Relaxed structures: Pnma BeAl2O4(100) on P212121 BaSiO3(001)

1 cell of BeAl2O4(100) on 1 of BaSiO3(001), with [001] along [100]; the film is strained by +3.5% and +2.1% in the plane and −1.2% along its normal. The learned potential PET-MAD placed the film on the substrate, for up to three pairs of terminations. DFT then relaxed up to 6 Å on each side of the interface, with the rest of the substrate held and the rest of the film rigid, and the same atoms of each slab alone.

The interface (16 Al, 6 Ba, 8 Be, 50 O and 6 Si atoms), relaxed in r2SCAN+rVV10:
86
Lattice="4.5694 0 0 0 5.5765 0 0 0 50.4" pbc="T T F"
O 3.473 2.272 7.509
Ba 1.258 3.793 7.8
O 3.467 5.154 8.296
Si 3.771 1.128 8.566
O 0.84 1.173 8.947
O 3.126 1.515 10.076
Si 1.502 1.656 10.394
O 1.205 3.227 10.584
Ba 3.545 4.535 11.25
O 1.159 0.664 11.599
O 3.412 3.43 13.633
Ba 1.054 1.756 13.956
O 3.398 0.448 14.544
Si 3.098 4.471 14.807
O 1.476 4.358 15.176
O 3.761 4.007 16.265
Si 0.814 3.893 16.634
O 1.114 2.341 16.897
Ba 3.339 1.032 17.485
O 1.127 4.935 17.808
O 3.448 2.014 19.923
Ba 1.251 3.728 20.13
O 3.494 4.975 20.721
Si 3.775 0.93 21.05
O 0.829 1.049 21.42
O 3.116 1.319 22.546
Si 1.519 1.654 22.782
O 1.331 3.237 22.885
Ba 3.673 4.212 23.907
O 1.021 0.841 24.086
Al 1.606 1.107 25.72
O 2.522 2.573 25.972
O 2.537 5.251 26.056
Be 1.779 3.899 26.637
O 0.203 3.909 26.694
O 0.286 1.119 26.875
Al 3.766 2.547 27.461
Al 3.769 5.257 27.496
O 2.598 3.889 28.129
O 2.771 1.12 28.334
Be 1.162 1.12 28.438
O 0.357 2.415 29.017
O 0.36 5.396 29.019
Al 1.432 3.901 29.589
Al 3.702 1.126 30.032
O 2.634 2.61 30.624
O 2.634 5.209 30.623
O 0.488 3.909 31.295
Be 3.444 3.91 31.27
O 0.285 1.121 31.5
Al 1.457 2.515 32.131
Al 1.456 5.303 32.131
O 2.628 3.909 32.763
O 2.425 1.121 32.968
Be 4.037 1.122 32.992
O 0.279 2.421 33.639
O 0.277 5.398 33.638
Al 3.775 3.909 34.226
Al 1.49 1.121 34.669
O 2.562 2.61 35.256
O 2.563 5.209 35.254
O 0.14 3.909 35.927
Be 1.753 3.91 35.902
O 0.343 1.121 36.132
Al 3.74 2.514 36.763
Al 3.74 5.303 36.762
O 2.568 3.909 37.395
Be 1.159 1.121 37.624
O 2.773 1.121 37.6
O 0.349 2.421 38.27
O 0.349 5.398 38.269
Al 1.416 3.908 38.853
Al 3.725 1.119 39.314
O 2.638 2.628 39.845
O 2.637 5.19 39.845
Be 3.449 3.909 40.348
O 0.46 3.909 40.607
O 0.346 1.122 40.743
Al 1.518 2.442 41.426
Al 1.517 5.377 41.425
O 2.545 3.91 42.041
O 2.556 1.121 42.093
Be 4.095 1.122 42.33
Al 4.061 3.911 42.834
O 0.283 2.431 42.891
O 0.284 5.389 42.893

The strained slab of Pnma BeAl2O4(100) alone (16 Al, 8 Be and 32 O atoms), relaxed in r2SCAN+rVV10:
56
Lattice="4.5694 0 0 0 5.5765 0 0 0 30.24" pbc="T T F"
Al 1.78 1.122 6.741
O 2.569 2.598 6.676
O 2.569 5.222 6.676
Be 1.811 3.91 7.229
O 0.259 1.122 7.527
O 0.272 3.91 7.469
Al 3.804 2.591 8.134
Al 3.804 5.23 8.134
O 2.634 3.91 8.822
O 2.742 1.122 8.959
Be 1.163 1.122 9.223
O 0.351 2.404 9.719
O 0.351 5.418 9.719
Al 1.441 3.911 10.248
Al 3.701 1.123 10.712
O 2.634 2.612 11.297
O 2.634 5.211 11.296
Be 3.444 3.912 11.943
O 0.488 3.911 11.968
O 0.284 1.123 12.173
Al 1.456 2.517 12.804
Al 1.456 5.305 12.804
O 2.628 3.911 13.436
O 2.424 1.123 13.641
Be 4.037 1.123 13.665
O 0.279 2.423 14.312
O 0.277 5.4 14.31
Al 3.775 3.911 14.899
Al 1.49 1.123 15.342
O 2.562 2.612 15.929
O 2.563 5.211 15.927
O 0.14 3.911 16.6
Be 1.753 3.912 16.575
O 0.342 1.123 16.805
Al 3.74 2.516 17.436
Al 3.74 5.305 17.435
O 2.568 3.911 18.067
Be 1.159 1.123 18.297
O 2.772 1.123 18.273
O 0.349 2.423 18.943
O 0.349 5.4 18.942
Al 1.415 3.91 19.526
Al 3.724 1.121 19.987
O 2.638 2.63 20.518
O 2.637 5.192 20.518
Be 3.449 3.911 21.021
O 0.46 3.911 21.28
O 0.346 1.124 21.416
Al 1.518 2.444 22.099
Al 1.516 5.378 22.098
O 2.545 3.912 22.714
O 2.556 1.123 22.766
Be 4.095 1.124 23.003
Al 4.061 3.913 23.507
O 0.283 2.433 23.564
O 0.283 5.391 23.566
